Relaxed crystal structures

KNa2NbO4 (I-42m), relaxed in r2SCAN:
{"group": "I-42m", "cell": {"a": 5.851, "c": 7.446}, "sites": [["K", "2a", 0, 0, 0], ["Na", "4d", 0, 0.5, 0.25], ["Nb", "2b", 0, 0, 0.5], ["O", "8i", 0.1854, 0.1854, 0.3595]]}

K2NbO3(OH) (P1), relaxed in r2SCAN:
{"group": "P1", "cell": {"a": 3.947, "b": 4.094, "c": 7.315, "alpha": 105.79, "beta": 101.87, "gamma": 89.96}, "sites": [["K", "1a", 0.642, 0.652, 0.284], ["K", "1a", 0.4439, 0.354, 0.6984], ["Nb", "1a", 0.0405, 0.0295, 0.0093], ["O", "1a", 0.5265, 0.9723, 0.9714], ["O", "1a", 0.0352, 0.48, 0.9888], ["O", "1a", 0.1444, 0.1282, 0.2745], ["O", "1a", 0.8882, 0.8338, 0.6794], ["H", "1a", 0.0813, 0.8159, 0.6173]]}

K2NbO3(OH) (Cm), relaxed in PBE0:
{"group": "Cm", "cell": {"a": 5.708, "b": 5.626, "c": 7.123, "beta": 105.6}, "sites": [["K", "2a", 0, 0, 0], ["K", "2a", 0.1928, 0, 0.5825], ["Nb", "2a", 0.5856, 0, 0.2767], ["O", "2a", 0.514, 0, 0.0129], ["O", "2a", 0.7384, 0, 0.6074], ["O", "4b", 0.3675, 0.249, 0.3036], ["H", "2a", 0.6342, 0, 0.6925]]}

K2TeS2 (Cmc21), relaxed in r2SCAN:
{"group": "Cmc2_1", "cell": {"a": 7.558, "b": 10.31, "c": 7.579}, "sites": [["K", "4a", 0, 0.4272, 0.15], ["K", "4a", 0, 0.1072, 0.3401], ["Te", "4a", 0, 0.2199, 0.7869], ["S", "8b", 0.243, 0.1555, -0.0204]]}

K2NbO3(OH) (Fdd2), relaxed in r2SCAN:
{"group": "Fdd2", "cell": {"a": 5.659, "b": 52.946, "c": 5.662}, "sites": [["K", "16b", 0.2495, 0.0243, 0.51], ["K", "16b", 0.2524, 0.0999, 0.5081], ["Nb", "16b", 0.2491, 0.0618, 0.0143], ["O", "16b", 0.2506, 0.0274, 0.0046], ["O", "16b", -0.0003, 0.0649, 0.2502], ["O", "16b", 0.4997, 0.0657, 0.25], ["O", "16b", 0.2374, 0.1054, 0.99], ["H", "16b", 0.3306, 0.117, 0.0847]]}
